Relaxed surfaces of BaTiB2O6 (R-3)

Miller indices refer to the conventional cell with roughly a = 5.0 Å, c = 16.4 Å. A slab's termination, or an adsorbate's site, needn't be the most stable one. Unless it was free, the lattice is the bulk crystal's, which may come from another functional.

A (10-14) slab (8 B, 4 Ba, 24 O and 4 Ti atoms), relaxed in r2SCAN+rVV10:
40
Lattice="5.0385 0 0 0 7.9296 0 0 0 26.822" pbc="T T F"
O 4.938 5.66 8.131
O 1.119 2.07 8.435
B 4.955 6.841 8.727
O 3.746 2.251 8.805
Ba 2.418 4.869 8.872
B 0.013 2.55 9.096
O 3.768 7.502 9.109
Ti 2.42 0.889 9.181
O 1.108 7.429 9.189
O 0.266 3.445 10.119
O 2.292 1.158 11.006
O 3.58 5.166 11.389
O 1.247 5.473 11.653
B 2.546 2.214 11.888
Ti 0.019 3.986 11.901
Ba 4.959 7.868 11.865
B 2.53 5.74 12.067
O 3.836 2.479 12.213
O 1.508 2.841 12.492
O 2.767 6.678 13.024
O 4.791 4.453 13.798
O 1.011 0.361 14.33
O 3.722 0.722 14.609
B 5.028 5.391 14.755
B 5.011 0.987 14.934
Ti 2.501 7.145 14.921
Ba 2.599 3.264 14.957
O 1.272 5.658 15.169
O 3.978 5.965 15.433
O 0.227 2.044 15.816
O 2.253 7.687 16.703
Ti 0.1 2.313 17.641
O 1.411 3.702 17.633
B 2.507 0.652 17.726
O 3.79 3.629 17.713
Ba 0.101 6.262 17.95
O 3.811 0.95 18.017
B 2.603 4.29 18.095
O 1.401 1.131 18.387
O 2.62 5.471 18.691

A (0001) slab (12 B, 6 Ba, 36 O and 6 Ti atoms), relaxed in r2SCAN+rVV10:
60
Lattice="5.0385 0 0 0 8.727 0 0 0 31.9637" pbc="T T F"
Ba 0.12 8.689 8.508
O 1.324 2.246 9.154
O 2.635 8.633 9.179
O 4.053 2.15 9.515
B 0.158 2.914 9.464
O 3.813 6.653 9.583
B 2.615 7.289 9.558
O 0.137 4.245 9.668
O 1.415 6.707 9.764
Ti 2.533 1.512 10.482
Ti 0.024 5.74 10.745
O 1.008 0.631 11.325
O 2.417 2.962 11.671
B 4.93 8.652 11.691
O 3.715 0.576 11.752
B 2.457 4.336 11.775
O 3.647 4.984 11.833
O 1.295 5.007 12.014
O 4.995 7.33 12.001
Ba 4.937 2.835 13.266
Ba 2.488 7.237 13.28
O 1.285 0.646 14.619
B 2.382 1.453 14.849
O 2.222 2.817 14.792
O 3.988 4.9 14.817
O 1.278 5.396 14.923
B 5.012 5.806 14.928
O 4.715 7.141 14.943
O 3.625 0.898 14.978
Ti 0 0 15.982
Ti 2.519 4.364 15.982
O 0.324 1.586 17.02
B 0.026 2.921 17.035
O 3.761 3.331 17.041
O 1.414 7.829 16.986
O 1.05 3.827 17.146
B 2.657 7.274 17.114
O 2.816 5.91 17.172
O 3.754 8.081 17.345
Ba 2.551 1.49 18.684
Ba 0.101 5.892 18.698
O 3.744 3.72 19.95
O 0.043 1.397 19.962
O 1.391 3.743 20.131
B 2.582 4.391 20.189
O 1.324 8.151 20.211
B 0.109 0.075 20.273
O 2.622 5.765 20.292
O 4.031 8.096 20.639
Ti 5.015 2.987 21.219
Ti 2.506 7.215 21.482
O 3.623 2.02 22.2
O 4.902 4.482 22.295
B 2.424 1.438 22.405
O 1.226 2.074 22.381
O 0.986 6.577 22.448
B 4.881 5.813 22.5
O 2.404 0.094 22.785
O 3.714 6.481 22.809
Ba 4.919 0.038 23.455

A (10-14) slab (12 B, 6 Ba, 36 O and 6 Ti atoms), relaxed in r2SCAN+rVV10 with the first 20 atoms held:
60
Lattice="5.0385 0 0 0 7.9296 0 0 0 32.7517" pbc="T T F"
O 4.831 4.326 13.83
O 1.068 0.457 14.457
O 3.764 0.721 14.701
B 0 5.349 14.715
Ba 2.519 3.202 14.893
Ti 2.519 7.166 14.893
B 0 1.054 15.072
O 1.275 5.682 15.086
O 3.971 5.946 15.33
O 0.207 2.077 15.957
O 2.312 7.527 16.795
O 3.587 3.659 17.421
B 2.519 0.621 17.68
O 1.244 3.922 17.666
Ti 0 2.438 17.858
Ba 0 6.403 17.858
B 2.519 4.256 18.037
O 3.794 0.954 18.051
O 1.452 1.218 18.295
O 2.727 5.279 18.922
O 4.96 5.618 8.125
O 1.135 2.061 8.464
B 4.976 6.802 8.714
O 3.756 2.22 8.775
Ba 2.444 4.837 8.888
B 0.011 2.538 9.092
O 3.791 7.466 9.089
Ti 2.441 0.847 9.154
O 1.132 7.391 9.167
O 0.22 3.454 10.108
O 2.331 1.099 10.976
O 3.58 5.176 11.451
O 1.241 5.451 11.704
B 2.543 2.168 11.847
Ti 0.006 3.959 11.907
Ba 5.013 7.89 11.927
B 2.519 5.767 12.086
O 3.814 2.458 12.208
O 1.473 2.764 12.42
O 2.73 6.78 12.984
O 4.828 2.825 19.767
O 1.046 6.84 20.331
O 3.744 7.147 20.544
B 0 3.838 20.665
Ba 2.545 1.714 20.824
Ti 2.513 5.645 20.845
B 5.015 7.437 20.905
O 1.279 4.154 21.047
O 3.977 4.429 21.301
O 0.189 0.576 21.775
O 2.299 6.15 22.643
Ti 0.078 0.828 23.597
O 1.388 2.213 23.584
O 3.767 2.139 23.663
B 2.508 7.067 23.66
Ba 0.076 4.768 23.864
B 2.582 2.802 24.038
O 3.801 7.384 23.977
O 1.384 7.543 24.288
O 2.598 3.987 24.627
